Relaxed structures: amorphous Sb11Te49Se40

A learned potential made each cell by melting and quenching, and DFT then relaxed it at 0 K.

A cell of the glass, with its volume free (Sb10Se39Te48), relaxed in r2SCAN+rVV10:
97
Lattice="14.733 0 0 0 14.733 0 0 0 14.733" pbc="T T T"
Te 13.872 10.715 0.08
Se 1.403 3.316 0.274
Te 10.017 8.225 0.505
Se 10.669 1.395 0.783
Te 5.409 4.574 0.946
Te 6.812 11.213 1.053
Se 5.618 0.225 1.389
Sb 13.907 2.584 1.368
Se 12.444 4.78 1.421
Se 14.179 12.722 1.569
Se 1.79 0.349 1.934
Se 7.649 3.475 1.992
Te 14.599 7.21 2.121
Te 12.564 9.106 2.125
Te 9.173 0.113 2.345
Sb 1.987 12.489 2.344
Se 9.239 6.847 2.494
Te 2.047 8.87 2.655
Te 3.925 1.513 2.918
Te 5.421 12.75 3.015
Se 5.019 5.882 3.204
Te 2.531 5.544 3.638
Te 7.06 8.73 3.637
Te 8.946 10.765 3.646
Se 10.89 13.643 3.787
Se 14.489 3.524 3.882
Se 4.866 10.151 4.07
Te 6.556 3.202 4.275
Te 11.146 4.098 4.294
Te 11.348 6.985 4.386
Se 1.965 3.182 4.648
Te 13.821 11.31 4.901
Se 1.088 12.922 4.907
Te 1.895 9.49 5.422
Se 7.629 1.182 5.469
Te 14.055 7.017 5.481
Te 11.105 0.92 5.575
Te 7.721 5.814 5.724
Te 4.062 14.141 5.684
Se 13.609 0.682 5.802
Se 10.217 10.021 5.832
Se 3.797 8.007 6.398
Se 4.616 3.281 6.859
Te 11.353 3.823 7.011
Te 7.786 12.877 6.958
Te 4.194 11.749 7.146
Te 7.73 8.453 7.186
Sb 5.77 0.984 7.386
Se 13.497 11.355 7.392
Te 10.382 12.145 7.431
Se 1.472 1.554 7.73
Se 2.588 6.44 7.663
Te 8.675 4.315 7.777
Se 13.411 7.909 7.759
Sb 14.277 14.578 8.227
Se 6.158 6.866 8.612
Te 10.089 8.233 8.669
Te 0.871 9.988 8.701
Te 6.6 11.469 9.066
Sb 3.639 3.448 9.301
Se 0.044 4.399 9.392
Se 3.067 0.889 9.466
Te 2.646 11.987 9.491
Se 12.687 1.387 9.63
Te 12.972 6.034 9.595
Te 8.741 1.25 9.787
Te 2.382 7.67 10.016
Te 10.925 14.27 10.089
Se 6.073 3.462 10.215
Te 5.186 8.076 10.592
Se 8.814 11.389 10.585
Se 13.441 12.315 10.807
Te 9.018 8.117 11.219
Se 12.046 10.481 11.201
Te 9.352 5.349 11.257
Te 13.365 8.317 11.611
Se 4.896 0.036 11.756
Se 8.51 1.762 12.307
Sb 0.67 3.558 12.429
Se 3.249 4.844 12.436
Sb 5.923 2.273 12.518
Se 1.922 9.211 12.539
Te 7.05 11.22 12.493
Te 1.08 12.171 12.548
Se 0.787 0.05 12.715
Se 12.73 2.772 12.96
Se 14.523 5.965 13.018
Te 7.75 5.076 13.58
Sb 12.08 5.182 13.577
Te 11.671 14.446 13.705
Sb 3.149 0.279 13.91
Te 3.94 8.733 13.982
Te 7.385 7.744 14.127
Se 3.214 12.416 14.22
Sb 7.871 13.293 14.234
Te 10.498 12.136 14.448
Te 2.994 6.121 14.619

A cell of the glass, with its volume free (Sb12Se40Te49), relaxed in r2SCAN+rVV10:
101
Lattice="15.0576 0 0 0 15.0576 0 0 0 15.0576" pbc="T T T"
Se 0.363 10.19 0.084
Se 12.424 3.808 0.407
Sb 3.989 9.247 0.667
Te 13.457 1.54 0.826
Te 1.612 13.826 0.932
Se 8.386 10 1.143
Se 14.255 6.727 1.196
Te 6.921 13.886 1.365
Te 6.308 7.664 1.51
Sb 2.319 5.864 1.607
Se 10.556 13.253 1.824
Se 9.402 1.763 2.086
Te 5.052 5.272 2.34
Sb 15.03 8.909 2.341
Te 10.73 8.054 2.462
Se 5.735 0.747 2.623
Se 1.812 11.997 2.793
Te 12.493 11.995 2.933
Se 2.449 8.158 2.995
Te 5.3 11.775 3.065
Te 8.946 4.025 3.183
Se 0.242 3.308 3.26
Te 12.676 6.28 3.319
Te 7.922 10.9 3.474
Se 11.239 10.013 4.093
Te 12.908 2.573 4.41
Te 12.666 14.934 4.435
Se 3.42 2.343 4.627
Te 0.966 13.244 4.886
Se 4.013 10.418 5.009
Te 6.183 15.051 5.045
Te 1.733 4.228 5.107
Te 8.927 0.284 5.185
Te 8.853 6.988 5.279
Te 9.65 2.976 5.661
Se 11.149 5.964 5.906
Se 15.018 7.33 5.857
Se 3.184 13.941 5.889
Te 4.021 6.904 6.184
Te 5.207 2.754 6.52
Te 13.386 3.977 6.847
Te 8.817 10.692 6.771
Se 4.131 11.958 6.828
Se 14.748 0.152 7.025
Sb 12.656 8.236 6.989
Sb 1.475 9.063 6.991
Te 10.948 12.388 6.954
Te 5.68 9.046 7.245
Te 7.861 5.603 7.499
Se 14.361 10.396 7.776
Te 3.928 4.794 7.957
Te 1.743 1.195 8.187
Te 7.636 14.561 8.182
Se 7.912 2.192 8.377
Se 11.176 0.598 8.454
Sb 0.425 3.541 8.847
Se 13.481 6.551 8.899
Te 7.442 11.59 9.016
Te 13.278 14.405 8.994
Te 7.162 7.697 9.238
Se 10.757 8.92 9.255
Sb 11.355 3.106 9.434
Se 1.756 7.886 9.391
Te 11.64 11.21 9.513
Se 1.539 12.597 9.677
Te 4.005 13.371 10.073
Sb 14.572 9.014 10.33
Se 11.649 6.063 10.44
Se 13.676 2.496 10.546
Se 4.598 2.437 10.647
Se 4.983 7.112 10.688
Se 6.875 14.406 10.671
Sb 7.326 2.073 10.974
Te 9.576 12.468 10.951
Se 7.172 4.766 11.197
Te 3.459 9.243 11.182
Te 3.476 0.481 11.75
Se 10.085 2.37 11.66
Te 1.08 11.145 11.735
Te 1.822 4.381 11.889
Te 14.183 4.965 11.965
Sb 9.425 5.362 12.285
Se 8.52 7.88 12.652
Te 12.256 8.489 12.891
Te 11.412 13.962 12.92
Te 14.872 7.624 12.971
Sb 6.135 7.207 13.312
Se 5.372 9.745 13.345
Se 7.234 1.524 13.615
Te 14.983 0.892 13.654
Te 13.941 13.363 14.057
Te 5.323 14.303 14.152
Se 3.25 12.666 14.436
Se 1.945 3.727 14.459
Se 2.939 7.184 14.506
Te 9.898 12.059 14.708
Sb 10.267 2.5 14.783
Se 8.906 4.767 14.806
Se 3.609 2.136 14.948
Te 5.937 3.393 14.926
Te 12.838 10.442 14.94

A cell of the glass, with its volume free (Sb10Se39Te48), relaxed in r2SCAN+rVV10:
97
Lattice="14.7847 0 0 0 14.7847 0 0 0 14.7847" pbc="T T T"
Te 9.712 0.727 0.327
Se 7.802 3.92 0.312
Se 5.696 0.379 0.392
Te 6.268 10.255 0.479
Te 11.645 9.573 0.551
Te 7.735 7.97 0.806
Sb 3.135 9.773 1.103
Te 5.794 5.501 1.235
Se 11.876 6.378 1.188
Sb 14.46 14.398 1.29
Se 1.423 5.588 1.407
Se 0.533 9.107 1.491
Te 11.266 13.592 1.604
Se 2.338 14.375 1.648
Sb 12.887 3.913 1.968
Se 4.177 3.383 2.059
Sb 6.337 1.766 2.515
Te 3.927 7.342 2.826
Se 14.663 12.227 2.769
Te 12.461 10.906 2.938
Te 8.535 12.507 2.928
Se 10.607 3.175 2.956
Se 14.072 1.384 3.159
Te 11.081 7.221 3.442
Se 8.465 7.965 3.401
Te 5.275 11.551 3.421
Te 2.604 1.115 3.829
Se 8.251 14.735 3.937
Se 5.005 0.317 4.251
Te 5.703 8.911 4.355
Te 7.213 4.346 4.737
Te 0.459 7.032 4.686
Te 12.157 0.272 4.818
Te 0.628 4.281 5.025
Te 11.447 4.487 4.979
Te 10.056 11.241 5.173
Te 3.421 4.163 5.284
Se 2.286 10.326 5.253
Se 0.379 13.66 5.794
Te 4.249 11.928 6.072
Se 9.006 7.745 6.167
Se 12.508 2.195 6.372
Sb 0.01 11.086 6.378
Te 8.549 2.64 6.455
Te 6.819 6.458 6.515
Te 13.289 7.85 6.656
Te 2.838 7.993 6.799
Te 7.91 10.474 6.783
Se 6.86 12.97 6.807
Te 10.436 13.788 7.106
Te 1.96 0.154 7.298
Se 3.713 5.472 7.423
Se 6.445 1.83 7.687
Se 12.729 5.618 7.71
Se 4.883 8.922 8.096
Te 12.57 12.401 8.295
Sb 0.405 4.824 8.543
Se 10.817 8.749 8.793
Te 10.829 1.171 8.913
Se 0.402 10.601 8.901
Sb 7.189 14.459 8.949
Te 8.257 4.887 9.268
Se 2.696 3.003 9.464
Se 0.98 14.319 9.574
Se 4.659 14.532 9.606
Se 13.761 3.024 9.757
Se 0.755 6.991 9.971
Te 10.933 10.937 10.147
Te 2.579 11.478 10.053
Te 7.604 7.447 10.238
Te 3.781 9.048 10.404
Sb 11.332 6.758 10.458
Te 7.285 11.621 10.906
Sb 0.922 1.805 10.981
Te 4.78 3.011 11.083
Te 10.362 14.441 11.24
Se 9.303 3.803 11.338
Se 13.69 7.508 11.359
Se 4.195 5.483 11.694
Se 14.105 12.66 11.705
Se 4.876 14.416 11.948
Se 5.073 12.045 12.175
Te 8.999 9.648 12.27
Te 12.831 14.757 12.436
Te 6.321 6.552 12.507
Se 0.829 4.573 12.64
Te 7.48 2.735 12.86
Se 10.786 7.598 12.853
Te 13.071 4.92 13.105
Se 3.128 8.289 13.744
Te 14.595 11.281 13.848
Te 10.294 11.666 14.01
Sb 0.754 7.377 14.35
Te 2.318 12.339 14.264
Se 12.557 2.748 14.434
Te 2.061 3.584 14.712
Te 7.704 13.545 14.762

A cell of the glass, with its volume free (Sb12Se41Te50), relaxed in r2SCAN+rVV10:
103
Lattice="15.0141 0 0 0 15.0141 0 0 0 15.0141" pbc="T T T"
Te 6.29 1.572 0.25
Sb 12.464 3.462 0.274
Se 3.661 11.371 0.415
Se 4.87 4.97 0.49
Sb 8.391 9.676 0.468
Te 4.854 13.79 0.488
Te 1.331 12.364 0.565
Te 9.192 13.484 0.584
Se 9.86 2.714 0.799
Se 11.746 5.981 0.8
Se 4.875 7.333 0.84
Te 13.346 14.207 1.205
Se 10.127 11.36 1.615
Te 1.283 7.417 1.937
Se 9.087 7.75 2.115
Se 12.597 9.482 2.101
Te 3.432 1.891 2.151
Se 6.175 10.126 2.423
Se 13.066 2.974 2.814
Sb 11.694 0.768 2.905
Te 7.204 3.685 3.097
Se 2.856 9.008 3.189
Se 8.492 1.464 3.342
Se 13.289 11.344 3.41
Se 13.358 7.745 3.518
Te 1.269 4.38 3.74
Te 7.035 8.052 3.68
Te 7.018 12.545 3.735
Se 0.444 0.47 4.029
Te 4.233 4.727 4.08
Se 2.779 12.291 4.066
Te 4.522 0.71 4.379
Te 10.621 4.859 4.448
Se 8.105 5.087 5.047
Sb 1.315 10.286 4.972
Te 13.216 14.66 5.048
Se 9.811 11.61 5.12
Se 0.682 6.396 5.16
Te 11.457 7.503 5.231
Te 7.557 14.954 5.34
Sb 5.222 11.292 5.623
Se 4.365 6.586 5.729
Te 12.165 10.811 5.706
Te 0.525 2.597 5.864
Sb 2.23 14.084 5.951
Te 10.004 13.994 6.365
Te 4.307 2.722 6.517
Sb 11.976 2.707 6.637
Se 2.934 9.42 6.865
Se 8.542 7.457 7.115
Se 0.457 12.454 7.083
Se 4.613 13.255 7.174
Se 9.61 1.863 7.374
Te 0.48 5.114 7.527
Se 7.258 10.856 7.531
Te 3.446 5.474 8.265
Se 12.926 0.81 8.494
Sb 6.22 8.519 8.554
Se 12.002 4.333 8.659
Te 7.88 4.679 8.736
Te 11.03 10.14 8.744
Sb 2.302 11.188 8.71
Te 3.942 1.242 8.933
Te 10.314 7.581 8.917
Te 1.209 0.907 9.136
Se 0.104 9.975 9.532
Te 6.681 12.485 9.476
Te 7.235 0.843 9.555
Se 5.849 5.87 9.72
Sb 11.083 2.101 9.872
Te 12.775 12.986 10.048
Te 0.338 3.452 10.112
Se 4.105 9.337 10.167
Se 13.829 6.639 10.595
Se 7.811 3.056 10.731
Te 2.731 4.45 10.976
Te 7.783 8.584 10.986
Te 8.783 11.22 10.974
Te 10.341 14.051 11.001
Sb 0.981 8.113 11.081
Te 12.128 10.738 11.678
Te 3.131 13.221 11.761
Se 7.233 14.554 11.771
Se 10.884 5.349 12.149
Se 12.461 2.488 12.248
Te 14.134 0.517 12.462
Te 4.157 10.717 12.476
Te 0.67 12.547 12.845
Te 5.647 4.953 13.015
Te 12.982 6.679 13.034
Te 4.682 2.284 13.115
Se 0.052 8.855 13.412
Te 6.15 8.075 13.669
Te 8.8 1.422 13.8
Se 10.241 8.569 13.81
Te 11.617 14.237 13.842
Se 12.71 11.851 13.957
Se 1.465 3.647 14.13
Te 6.897 12.493 14.106
Sb 9.562 6.11 14.37
Te 2.452 8.006 14.515
Se 14.839 5.161 14.805
Te 0.225 1.395 14.929

A cell of the glass, with its volume free (Sb10Se39Te48), relaxed in r2SCAN+rVV10:
97
Lattice="14.7258 0 0 0 14.7258 0 0 0 14.7258" pbc="T T T"
Se 10.986 10.152 0.185
Te 5.482 2.578 0.309
Te 10.411 6.149 0.273
Se 1.483 7.67 0.328
Te 4.091 11.328 0.337
Se 7.566 11.753 0.622
Te 13.138 1.708 0.697
Te 6.693 14.284 0.73
Te 8.081 3.625 0.75
Se 14.59 13.012 0.901
Te 12.051 8.154 1.304
Se 8.053 7.711 1.446
Se 0.516 9.51 1.539
Se 0.303 2.998 1.577
Se 2.12 5.938 1.782
Se 4.329 8.934 1.827
Sb 9.824 11.865 1.888
Te 2.688 14.186 2.332
Te 3.97 3.15 2.692
Te 4.777 5.753 2.783
Se 13.551 11.958 2.814
Te 11.385 4.031 3.059
Te 13.791 5.239 3.148
Te 6.519 9.401 3.116
Te 5.375 14.405 3.214
Te 10.476 0.427 3.309
Se 7.442 4.912 3.49
Se 9.708 10.007 3.666
Sb 2.642 11.024 3.994
Te 12.962 14.035 4.146
Se 2.364 8.404 4.314
Se 8.503 13.822 4.3
Te 7.369 2.543 4.482
Te 13.341 8.029 4.789
Se 2.206 3.76 5.165
Se 9.957 6.463 5.156
Te 5.225 11.142 5.255
Te 11.699 2.338 5.384
Sb 1.547 1.231 5.458
Te 9.36 11.691 5.769
Sb 5.057 8.33 5.875
Se 3.917 0.516 6.076
Se 1.331 11.88 6.091
Te 0.976 7.949 6.398
Sb 7.909 6.018 6.718
Te 4.323 3.27 6.813
Te 13.181 4.504 6.818
Te 12.594 10.875 6.777
Te 8.651 2.795 6.935
Sb 11.601 7.103 7.003
Se 7.393 8.575 7.048
Se 10.43 9.719 7.475
Se 11.105 14.686 7.529
Se 0.504 1.615 7.845
Se 4.148 5.842 7.811
Te 2.957 11.573 8.094
Te 3.391 8.817 8.206
Te 6.764 14.131 8.29
Se 6.646 3.269 8.566
Se 14.025 9.747 8.649
Se 12.674 13.297 8.587
Te 9.193 12.916 8.703
Se 9.364 6.355 8.938
Te 2.133 4.797 9.075
Se 12.671 4.253 9.348
Te 1.682 14.619 9.403
Se 0.577 6.7 9.67
Te 10.176 3.981 9.776
Se 7.811 10.652 9.781
Se 14.349 11.32 10.337
Te 6.946 1.139 10.474
Te 6.092 7.667 10.549
Te 13.219 0.385 10.628
Te 5.304 11.65 10.593
Se 10.588 0.993 10.713
Te 3.195 1.722 10.871
Se 11.158 8.856 11.179
Se 2.703 12.499 11.494
Te 0.776 2.944 11.601
Te 1.863 8.053 11.569
Sb 9.094 10.194 12.086
Se 10.66 12.291 12.098
Te 3.527 6.016 12.282
Te 8.023 6.663 12.257
Sb 12.66 10.663 12.34
Se 7.714 13.942 12.26
Te 5.049 9.524 12.466
Se 13.61 13.865 12.734
Se 8.431 2.945 12.946
Te 12.333 3.181 13.127
Sb 9.678 0.656 13.154
Te 4.262 13.669 13.208
Te 1.709 4.413 13.772
Se 12.75 5.519 13.885
Sb 1.223 11.1 14.34
Te 6.352 6.959 14.488
Te 2.625 0.752 14.63

A cell of the glass, with its volume free (Sb12Se41Te50), relaxed in r2SCAN+rVV10:
103
Lattice="15.033 0 0 0 15.033 0 0 0 15.033" pbc="T T T"
Te 12.333 3.918 0.025
Te 11.116 12.568 0.038
Se 5.357 7.088 0.241
Se 8.552 9.996 0.251
Te 5.18 2.511 0.409
Se 14.832 13.331 0.42
Se 4.6 10.308 0.916
Sb 2.56 12.166 0.959
Se 9.945 3.205 1.323
Te 10.354 8.595 1.443
Se 3.623 0.271 1.487
Se 3.635 4.187 1.53
Se 0.633 5.628 1.466
Te 10.078 14.6 1.572
Se 1.014 10.195 1.79
Te 8.319 5.37 1.963
Te 12.128 11.033 2.08
Se 6.922 1.956 2.212
Te 1.46 1.312 2.261
Sb 3.11 8.676 2.294
Se 6.161 7.091 2.438
Se 6.664 12.83 2.508
Te 14.122 4.147 2.751
Te 14.072 13.206 2.885
Te 12.52 0.643 3.33
Sb 6.416 10.304 3.334
Sb 5.606 0.339 3.833
Te 10.708 3.157 3.835
Te 4.939 4.46 3.9
Se 9.815 9.093 3.887
Sb 8.918 13.129 3.89
Te 11.826 5.775 4.159
Se 2.802 5.821 4.462
Se 4.102 9.77 4.541
Te 13.251 8.768 4.604
Sb 2.235 12.243 4.719
Se 8.118 0.293 4.981
Te 9.237 6.807 5.059
Se 4.307 2.306 5.218
Te 0.468 3.432 5.416
Se 13.649 1.684 5.609
Se 7.503 10.857 5.817
Se 4.374 13.334 5.805
Se 0.827 14.244 5.802
Te 8.358 3.872 6.015
Se 6.072 6.414 6.044
Te 0.461 8.134 6.162
Te 13.655 12.18 6.242
Te 11.345 13.981 6.198
Se 12.092 10.069 6.544
Se 1.307 10.716 6.623
Sb 3.614 6.88 6.808
Te 14.222 5.471 6.887
Sb 5.474 11.513 7.296
Sb 2.451 0.15 7.701
Te 9.733 2.142 7.997
Te 10.356 12.228 8.144
Se 3.066 4.759 8.21
Te 7.032 5.005 8.204
Se 11.833 3.275 8.403
Te 6.716 13.685 8.593
Se 0.325 1.301 8.718
Te 10.478 6.306 9.033
Te 0.946 5.849 9.132
Se 2.604 12.976 9.236
Se 5.17 8.175 9.276
Te 9.056 8.688 9.339
Sb 14.52 12.978 9.551
Se 8.13 2.986 9.891
Se 4.099 1.558 9.954
Se 14.966 10.417 9.979
Se 3.251 9.218 10.137
Se 11.855 12.908 10.142
Te 12.949 6.935 10.269
Te 7.747 11.689 10.416
Sb 12.505 9.758 10.501
Te 1.625 2.329 10.841
Te 4.41 14.15 10.858
Sb 12.754 0.98 11.079
Te 6.352 6.735 11.154
Te 5.384 4.123 11.413
Se 14.102 3.18 11.691
Te 9.777 4.588 11.716
Te 2.74 7.079 11.778
Se 9.374 9.355 11.782
Te 5.335 11.214 11.897
Se 14.214 14.015 11.966
Te 9.541 14.211 11.99
Se 2.824 14.446 12.923
Te 3.057 4.23 13.038
Te 7.043 14.984 13.036
Te 2.281 11.897 13.146
Se 11.179 0.886 13.179
Se 12.824 9.917 13.154
Se 8.806 2.995 13.616
Te 7.437 8.322 13.66
Te 11.119 6.083 13.836
Te 14.025 7.806 13.824
Te 1.734 8.505 13.947
Te 0.119 4.135 14.151
Te 6.328 12.57 14.158
Te 7.058 4.778 14.423
Te 0.046 0.935 14.985
